Relaxed structures from a DFT study of Ti on Si's site next to a vacancy of N in Si3N4 (P63/m); on the N site with 3 Si at a mean 1.74 Å

They can include metastable forms, forms that only their symmetry keeps from distorting, and reference structures, such as a clean host or a free molecule. Many lattices were held, and may come from another functional. Learned potentials proposed many of the starting structures, and made any amorphous part.

A supercell with the defect (95 N, 71 Si and 1 Ti atoms, charge -2, net moment 1 μB), relaxed in HSE06:
167
Lattice="0 -13.173 0 11.4082 -6.5865 0 -3.8027 6.5865 11.6245" pbc="T T T"
N 8.626 -15.35 0.728
Si 5.396 -14.699 0.72
Si 10.027 -14.331 0.726
N 5.22 -12.97 0.722
N 1.377 -11.198 0.693
N 8.972 -11.216 0.728
Si -0.209 -10.498 0.711
Si 7.393 -10.5 0.733
N 0.005 -8.78 0.725
Si 1.599 -8.108 0.728
Si 9.199 -8.109 0.726
N 1.403 -6.384 0.732
N 9.034 -6.383 0.726
Si 3.591 -3.917 0.738
N 1.014 -2.179 0.71
N 3.804 -2.198 0.708
Si 2.422 -1.163 0.684
N 4.829 -8.783 0.754
N 7.617 -8.795 0.77
Si 6.231 -7.758 0.791
N 5.171 -4.612 0.804
N 2.394 -13.389 2.117
Si 2.207 -11.665 2.141
N 10.382 -17.576 2.159
Si 7.817 -15.854 2.177
N 6.237 -15.142 2.173
N 9.997 -13.382 2.179
Si 5.184 -12.026 2.179
Si 9.815 -11.658 2.174
N 3.8 -10.991 2.17
N 6.587 -11.004 2.186
Si 4.014 -9.275 2.193
N 2.434 -8.553 2.185
N 10.037 -8.56 2.18
N 6.203 -6.803 2.243
Si 1.379 -5.434 2.184
Si 8.988 -5.434 2.175
Si 6.011 -5.08 2.223
N -0.005 -4.399 2.166
N 2.775 -4.413 2.192
N 7.605 -4.397 2.203
Si 0.211 -2.682 2.168
N 8.62 -15.344 3.63
Si 5.398 -14.698 3.628
Si 10.027 -14.329 3.632
N 5.229 -12.972 3.629
N 1.366 -11.195 3.558
N 8.984 -11.202 3.626
Si -0.213 -10.498 3.616
Si 7.395 -10.501 3.638
N 0 -8.778 3.626
N 4.822 -8.774 3.649
Si 1.594 -8.109 3.639
Si 9.203 -8.109 3.635
N 1.41 -6.381 3.639
N 9.018 -6.384 3.629
Si 3.591 -3.915 3.64
N 1.026 -2.195 3.607
N 3.815 -2.21 3.59
Si 2.43 -1.172 3.568
N 7.61 -8.786 3.655
Si 6.223 -7.751 3.675
N 5.169 -4.629 3.667
N 2.413 -0.208 4.942
Si 2.191 -11.676 5.023
Si 5.179 -12.018 5.087
N 3.799 -10.985 5.056
N 6.593 -10.996 5.088
Si 4.01 -9.278 5.102
N 2.433 -8.548 5.088
N -1.41 -6.785 5.078
N 6.195 -6.792 5.117
Si 1.389 -5.428 5.093
Si 8.978 -5.423 5.078
Si -1.575 -5.056 5.076
Si 5.999 -5.067 5.116
N 0.013 -4.383 5.075
N 2.784 -4.401 5.094
N 7.59 -4.394 5.096
Si 0.24 -2.658 5.09
Si 7.814 -2.679 5.083
N -1.362 -1.966 5.083
N 6.231 -1.979 5.079
N -1.071 2.219 5.052
N 1.31 -11.228 6.374
N 8.619 -15.339 6.534
N 5.268 -12.966 6.531
N 9.005 -11.184 6.523
Si -0.195 -10.508 6.506
Si 7.413 -10.496 6.537
N -0.006 -8.774 6.533
N 4.822 -8.761 6.546
N 7.616 -8.775 6.546
Si 1.593 -8.117 6.547
Si 9.212 -8.099 6.54
Si -1.379 -7.737 6.532
N 1.416 -6.379 6.544
N 9.023 -6.372 6.535
Si 3.578 -3.853 6.545
N 3.796 -2.152 6.514
N 1.038 -2.146 6.528
Si 5.388 -1.516 6.534
Si 2.424 -0.982 6.547
Si 6.222 -7.747 6.561
N 5.161 -4.603 6.558
Si 5.21 -12.011 7.99
N 3.891 -10.984 7.997
N 6.652 -11.019 7.987
Si 4.012 -9.309 7.998
N 2.437 -8.555 7.992
N -1.412 -6.776 7.977
N 6.195 -6.785 8.006
Si 1.394 -5.418 7.993
Si 6.004 -5.056 8.003
Si -1.57 -5.045 7.979
N 0.019 -4.369 7.987
N 2.782 -4.379 7.998
N 7.606 -4.391 7.993
Si 7.81 -2.672 7.985
Si 0.254 -2.638 7.992
N -1.359 -1.956 7.993
N 6.226 -1.979 7.989
Ti 2.19 1.129 7.993
Si -2.405 1.167 7.992
N -1.001 2.178 7.99
Si 7.413 -10.494 9.437
N -0.006 -8.775 9.436
N 7.616 -8.773 9.45
Si 1.593 -8.118 9.438
Si -1.379 -7.739 9.422
N 1.418 -6.38 9.441
N -2.403 -4.596 9.434
N 5.16 -4.604 9.45
Si -2.196 -1.512 9.447
Si 5.387 -1.516 9.444
Si 2.424 -0.982 9.436
N -2.387 0.214 9.449
N 5.27 0.207 9.45
N -2.79 4.418 9.435
N 4.823 -8.758 9.451
Si 6.222 -7.745 9.451
Si 3.578 -3.853 9.451
N 3.796 -2.151 9.471
N 1.037 -2.146 9.457
Si -0.194 2.664 9.473
N 1.312 1.946 9.611
Si 5.181 -12.016 10.892
N 3.802 -10.982 10.937
N 6.591 -10.989 10.885
Si 4.013 -9.274 10.895
N 2.435 -8.549 10.896
N -1.41 -6.787 10.869
N 6.194 -6.791 10.902
Si 1.39 -5.43 10.893
Si -1.575 -5.058 10.877
Si 5.998 -5.066 10.894
N 0.014 -4.385 10.896
N 2.785 -4.401 10.903
N 7.587 -4.395 10.892
Si 0.24 -2.66 10.894
Si 7.812 -2.68 10.886
N -1.361 -1.964 10.904
N 6.229 -1.98 10.899
Si -2.432 1.162 10.905
N -1.07 2.213 10.926
N 2.414 -0.208 11.041
Si 2.193 1.498 10.963
